Relaxed surfaces of La6S5As (C2/m)

Miller indices refer to the conventional cell with roughly a = 7.2 Å, b = 12.5 Å, c = 7.2 Å, beta = 109.5°. A slab's termination, or an adsorbate's site, needn't be the most stable one. Unless it was free, the lattice is the bulk crystal's, which may come from another functional.

A (10-1) slab (4 As, 24 La and 20 S atoms), relaxed in r2SCAN:
48
Lattice="8.4028 0 0 0 12.6068 0 0 0 24.6018" pbc="T T F"
As 2.104 6.303 7.7
S 2.095 2.088 7.8
S 6.303 2.071 7.764
S 6.296 6.303 7.774
S 2.095 10.519 7.8
S 6.303 10.536 7.764
La 4.201 0 7.942
La 8.397 0 8.037
La 4.212 4.192 8
La 8.387 4.192 8.002
La 4.212 8.415 8
La 8.387 8.415 8.002
As 4.204 0 10.806
S 8.4 0 10.837
La 2.071 2.12 10.841
La 6.332 2.128 10.826
S 0.003 4.233 10.825
S 4.198 4.199 10.827
La 2.101 6.303 10.841
La 6.301 6.303 10.8
S 0.003 8.374 10.825
S 4.198 8.408 10.827
La 2.071 10.487 10.841
La 6.332 10.479 10.826
La 4.202 0 13.802
La 8.402 0 13.761
S 2.098 2.07 13.777
S 6.305 2.104 13.775
La 0.03 4.183 13.761
La 4.171 4.175 13.776
S 2.103 6.303 13.765
As 6.299 6.303 13.796
La 0.03 8.424 13.761
La 4.171 8.432 13.776
S 2.098 10.536 13.777
S 6.305 10.502 13.775
La 2.116 2.111 16.6
La 6.291 2.112 16.602
La 2.106 6.303 16.565
La 2.116 10.496 16.6
La 6.291 10.495 16.602
La 6.302 6.303 16.66
S 4.208 0 16.827
S 0.005 4.215 16.802
S 4.2 4.232 16.838
S 0.005 8.391 16.802
S 4.2 8.374 16.838
As 8.4 0 16.902

A (10-1) slab with AsLa4S5 beyond the crystal's formula (8 As, 46 La and 40 S atoms), relaxed in r2SCAN:
94
Lattice="12.6068 0 0 0 16.8057 0 0 0 24.6018" pbc="T T F"
As 6.303 6.312 7.652
As 6.303 14.764 7.672
S 2.052 2.123 7.776
S 6.303 2.064 7.776
S 10.555 2.123 7.776
S 6.303 10.505 7.776
S 2.201 10.62 7.843
S 10.406 10.62 7.843
S 2.071 14.705 7.813
S 10.536 14.705 7.813
La 0 4.291 7.935
S 2.207 6.199 7.887
S 10.4 6.199 7.887
La 4.154 8.395 7.949
La 8.453 8.395 7.949
La 0 12.535 7.917
La 0 0.016 8.048
La 4.183 0.028 8.009
La 8.423 0.028 8.009
La 4.236 4.155 8.006
La 8.371 4.155 8.006
La 4.237 12.65 7.995
La 8.37 12.65 7.995
S 0 0.005 10.834
S 4.233 0.001 10.824
S 8.373 0.001 10.824
La 2.124 2.069 10.838
La 6.303 2.111 10.812
La 10.483 2.069 10.838
As 0 4.202 10.795
S 4.201 4.209 10.834
S 8.405 4.209 10.834
La 6.303 6.305 10.78
S 4.218 8.399 10.774
S 8.389 8.399 10.774
La 2.099 10.46 10.828
La 6.303 10.501 10.795
La 10.508 10.46 10.828
As 0 12.6 10.77
S 4.19 12.601 10.816
S 8.417 12.601 10.816
La 6.303 14.704 10.847
La 2.108 6.338 10.856
La 10.499 6.338 10.856
S 0 8.402 10.864
La 2.116 14.741 10.856
La 10.491 14.741 10.856
S 6.303 6.303 13.738
La 4.196 8.367 13.745
La 8.411 8.367 13.745
La 4.188 16.77 13.745
La 8.419 16.77 13.745
La 0 0.001 13.755
S 2.114 2.104 13.786
As 6.303 2.105 13.831
S 10.493 2.104 13.786
La 0 4.204 13.807
La 4.205 4.245 13.774
La 8.402 4.245 13.774
S 2.086 6.306 13.828
S 10.521 6.306 13.828
La 0 8.4 13.822
S 2.102 10.496 13.768
As 6.303 10.503 13.807
S 10.505 10.496 13.768
La 0 12.594 13.789
La 4.18 12.636 13.764
La 8.427 12.636 13.764
S 2.07 14.704 13.778
S 6.303 14.7 13.768
S 10.537 14.704 13.778
La 2.066 2.055 16.607
La 10.541 2.055 16.607
La 2.068 10.55 16.596
La 10.539 10.55 16.596
La 2.12 14.677 16.593
La 6.303 14.689 16.554
La 10.487 14.677 16.593
La 6.303 2.17 16.685
La 2.149 6.31 16.653
La 10.457 6.31 16.653
S 4.096 8.506 16.714
S 8.511 8.506 16.714
La 6.303 10.414 16.667
S 4.232 0 16.789
S 8.374 0 16.789
S 4.103 4.085 16.758
S 8.504 4.085 16.758
S 0 4.2 16.826
S 0 12.641 16.826
S 4.252 12.582 16.826
S 8.355 12.582 16.826
As 0 16.747 16.93
As 0 8.393 16.95

A (10-1) slab with La12S10 beyond the crystal's formula (6 As, 48 La and 40 S atoms), relaxed in r2SCAN:
94
Lattice="12.6068 0 0 0 16.8057 0 0 0 24.6018" pbc="T T F"
S 6.303 2.141 7.746
As 6.303 14.697 7.692
S 2.079 2.114 7.778
S 10.528 2.114 7.778
S 2.12 6.303 7.787
S 10.487 6.303 7.787
S 2.081 10.481 7.776
S 6.303 10.475 7.753
S 10.525 10.481 7.776
S 2.086 14.707 7.81
S 10.521 14.707 7.81
La 0 4.216 7.946
La 0 12.586 7.95
La 0 0.018 8.04
La 4.207 0.032 7.997
La 8.4 0.032 7.997
La 4.164 4.152 8.032
La 8.443 4.152 8.032
La 0 8.386 8.033
La 4.165 8.442 8.033
La 8.441 8.442 8.033
La 4.203 12.576 7.993
La 8.404 12.576 7.993
S 0 0.009 10.839
La 2.141 2.074 10.825
La 6.303 2.109 10.776
La 10.466 2.074 10.825
As 0 4.198 10.812
S 4.196 4.205 10.84
S 8.41 4.205 10.84
La 2.132 6.333 10.837
La 10.475 6.333 10.837
S 0 8.403 10.847
S 4.23 8.396 10.84
S 8.377 8.396 10.84
La 2.138 10.466 10.826
La 6.303 10.479 10.782
La 10.469 10.466 10.826
As 0 12.597 10.811
S 4.203 12.61 10.821
S 8.404 12.61 10.821
La 2.118 14.737 10.85
La 6.303 14.713 10.835
La 10.489 14.737 10.85
S 4.233 16.798 10.823
S 8.374 16.798 10.823
La 6.303 6.303 10.866
La 0 8.402 13.736
S 2.101 2.095 13.781
As 6.303 2.108 13.791
S 10.506 2.095 13.781
La 0 4.226 13.82
La 4.165 4.239 13.776
La 8.441 4.239 13.776
S 2.074 6.309 13.762
S 6.303 6.302 13.755
S 10.533 6.309 13.762
La 4.172 8.372 13.765
La 8.435 8.372 13.765
S 2.107 10.5 13.762
As 6.303 10.507 13.789
S 10.5 10.5 13.762
La 0 12.596 13.826
La 4.162 12.631 13.777
La 8.444 12.631 13.777
S 2.071 14.713 13.779
S 6.303 14.696 13.763
S 10.536 14.713 13.779
La 0 16.798 13.767
La 4.185 16.773 13.752
La 8.421 16.773 13.752
La 2.1 2.129 16.609
La 10.507 2.129 16.609
La 2.138 6.263 16.569
La 6.303 6.319 16.569
La 10.469 6.263 16.569
La 2.139 10.553 16.57
La 10.467 10.553 16.57
La 2.096 14.673 16.605
La 6.303 14.687 16.562
La 10.511 14.673 16.605
La 6.303 2.119 16.652
La 6.303 10.489 16.655
S 0 4.23 16.849
S 4.222 4.224 16.826
S 8.385 4.224 16.826
S 4.183 8.402 16.815
S 8.424 8.402 16.815
S 4.224 12.591 16.823
S 8.382 12.591 16.823
S 4.218 16.803 16.791
S 8.389 16.803 16.791
As 0 0.008 16.91
S 0 12.563 16.856

A (10-1) slab with La4S8 beyond the crystal's formula (6 As, 40 La and 38 S atoms), relaxed in r2SCAN:
84
Lattice="8.4028 0 0 0 25.2136 0 0 0 24.6018" pbc="T T F"
S 6.296 14.756 7.745
As 2.108 18.881 7.736
S 2.108 14.77 7.789
S 6.295 18.882 7.819
S 2.102 23.013 7.815
S 6.301 23.028 7.771
S 2.072 1.743 7.872
S 6.331 1.743 7.877
S 2.083 10.833 7.857
S 6.32 10.829 7.864
La 4.202 12.637 7.856
La -0.001 12.68 7.936
La 0.001 25.134 7.923
La 4.2 25.175 7.857
La 4.213 20.935 8.03
La 8.389 20.924 8.032
La 4.213 16.807 8.084
La 8.391 16.816 8.088
As 4.208 0.008 10.74
S 8.399 0.022 10.742
La 2.099 2.204 10.711
La 6.304 2.21 10.707
La 2.088 10.41 10.66
La 6.316 10.412 10.668
S 0.002 4.297 10.765
S 4.2 4.28 10.773
As 4.203 12.582 10.773
S 8.401 12.566 10.754
La 2.058 14.733 10.829
La 6.344 14.74 10.817
La 6.309 18.886 10.846
S 0.002 20.963 10.836
S 4.199 20.986 10.842
La 6.299 6.305 10.929
S 0.003 8.333 10.905
S 4.198 8.347 10.884
S 0.006 16.828 10.935
S 4.196 16.793 10.931
La 2.095 18.894 10.876
La 2.079 23.065 10.863
La 6.323 23.051 10.85
La 2.104 6.292 11.023
La 8.399 12.618 13.578
La 0.006 0.016 13.726
S 2.095 2.082 13.667
S 6.307 2.117 13.671
S 2.097 10.577 13.697
S 6.305 10.563 13.718
La 4.204 12.605 13.673
La 0.021 21.058 13.739
La 4.194 0.024 13.756
La 0.042 4.177 13.773
La 4.159 4.17 13.785
S 2.102 6.344 13.848
As 6.3 6.328 13.829
S 2.098 14.614 13.837
S 6.303 14.63 13.828
La 4.18 21.073 13.752
S 6.304 23.138 13.76
S 2.098 23.161 13.766
La 0.013 8.5 13.941
La 4.188 8.498 13.934
La 0.001 16.707 13.891
La 4.199 16.701 13.895
S 2.105 18.888 13.86
As 6.296 18.903 13.861
La 2.112 2.094 16.514
La 6.291 2.103 16.518
La 2.114 23.2 16.57
La 6.29 23.189 16.572
La 2.101 6.231 16.666
La 6.301 6.273 16.746
S 0.018 8.077 16.745
S 4.183 8.081 16.738
S 0.029 17.168 16.73
S 4.172 17.167 16.725
La 6.303 18.949 16.745
La 2.099 18.99 16.679
S 4.208 0.028 16.782
S 8.396 4.14 16.813
S 4.202 21.095 16.831
S 8.401 21.11 16.787
As 8.395 0.029 16.866
S 4.207 4.154 16.857

A (10-1) slab with La4S8 beyond the crystal's formula (6 As, 40 La and 38 S atoms), relaxed in r2SCAN:
84
Lattice="8.4028 0 0 0 25.2136 0 0 0 27.5739" pbc="T T F"
La 0.001 0 7.836
La 4.2 0 7.842
S 2.085 1.892 7.971
S 6.317 1.893 7.97
S 2.085 23.322 7.971
S 6.317 23.32 7.97
As 4.208 12.607 10.633
La 2.101 2.22 10.727
La 6.301 2.223 10.722
S 0.002 8.417 10.712
S 0.002 16.796 10.712
La 2.101 22.994 10.727
La 6.301 22.99 10.722
As 4.206 0 10.817
S 8.398 0 10.759
S 0 4.319 10.8
S 4.201 4.305 10.802
S 4.198 8.432 10.752
S 8.396 12.607 10.756
S 4.198 16.782 10.752
S 0 20.895 10.8
S 4.201 20.908 10.802
La 6.301 6.357 10.91
La 6.301 18.856 10.91
La 2.1 6.356 10.999
La 2.094 10.515 10.973
La 6.307 10.51 10.969
La 2.094 14.698 10.973
La 6.307 14.704 10.969
La 2.1 18.858 10.999
La 0 0 13.764
La 4.201 0 13.81
S 2.1 2.081 13.787
S 6.302 2.11 13.787
La 0.039 4.213 13.784
La 4.162 4.213 13.79
S 2.1 6.33 13.787
As 6.302 6.329 13.787
La 0.036 8.444 13.778
La 4.164 8.444 13.796
S 2.1 10.547 13.787
S 6.302 10.514 13.787
La 0.004 12.607 13.79
La 4.197 12.607 13.784
S 2.1 14.666 13.787
S 6.302 14.699 13.787
La 0.036 16.77 13.778
La 4.164 16.77 13.796
S 2.1 18.884 13.787
As 6.302 18.885 13.787
La 0.039 21 13.784
La 4.162 21 13.79
S 2.1 23.133 13.787
S 6.302 23.103 13.787
La 2.1 6.356 16.574
La 2.107 10.515 16.601
La 6.297 10.51 16.605
La 2.107 14.698 16.601
La 6.297 14.704 16.605
La 2.1 18.858 16.574
La 6.303 6.357 16.664
La 6.303 18.856 16.664
S 4.206 0 16.815
As 8.397 0 16.757
La 2.1 2.22 16.847
S 0 4.305 16.772
S 4.201 4.319 16.774
S 0.003 8.432 16.821
S 4.208 12.607 16.818
S 0.003 16.782 16.821
S 0 20.908 16.772
S 4.201 20.895 16.774
La 2.1 22.994 16.847
La 6.302 2.223 16.852
S 4.199 8.417 16.862
As 8.396 12.607 16.941
S 4.199 16.796 16.862
La 6.302 22.99 16.852
S 2.116 1.892 19.603
S 6.287 1.893 19.604
S 2.116 23.322 19.603
S 6.287 23.32 19.604
La 0.001 0 19.732
La 4.2 0 19.738

A (10-1) slab with AsLa4S5 beyond the crystal's formula (4 As, 22 La and 20 S atoms), relaxed in r2SCAN:
46
Lattice="8.4028 0 0 0 12.6068 0 0 0 24.6018" pbc="T T F"
As 2.032 6.303 7.636
S 6.355 6.303 7.765
La 4.187 0 7.914
S 2.214 2.19 7.895
S 6.178 2.18 7.858
La 0 4.129 7.944
La 0 8.477 7.944
S 2.214 10.417 7.895
S 6.178 10.427 7.858
La 4.2 4.265 7.996
La 4.2 8.341 7.996
As 4.205 0 10.781
La 6.346 2.089 10.826
S 0.002 4.216 10.77
S 4.201 4.197 10.826
La 2.099 6.303 10.779
La 6.298 6.303 10.795
S 0.002 8.391 10.77
S 4.201 8.409 10.826
La 6.346 10.517 10.826
S 0.001 0 10.864
La 2.065 2.1 10.859
La 2.065 10.507 10.859
La 0.036 4.204 13.743
S 2.1 6.303 13.737
La 0.036 8.403 13.743
La 0.001 0 13.822
La 4.205 0 13.807
S 2.099 2.088 13.831
S 6.302 2.106 13.776
La 4.157 4.214 13.776
As 6.299 6.303 13.821
La 4.157 8.393 13.776
S 2.099 10.519 13.831
S 6.302 10.501 13.776
La 6.303 2.038 16.605
La 6.303 10.569 16.605
La 2.1 2.174 16.658
S 4.326 4.124 16.744
S 8.29 4.114 16.707
La 6.316 6.303 16.688
S 4.326 8.483 16.744
S 8.29 8.493 16.707
La 2.1 10.433 16.658
S 4.148 0 16.837
As 0.068 0 16.966
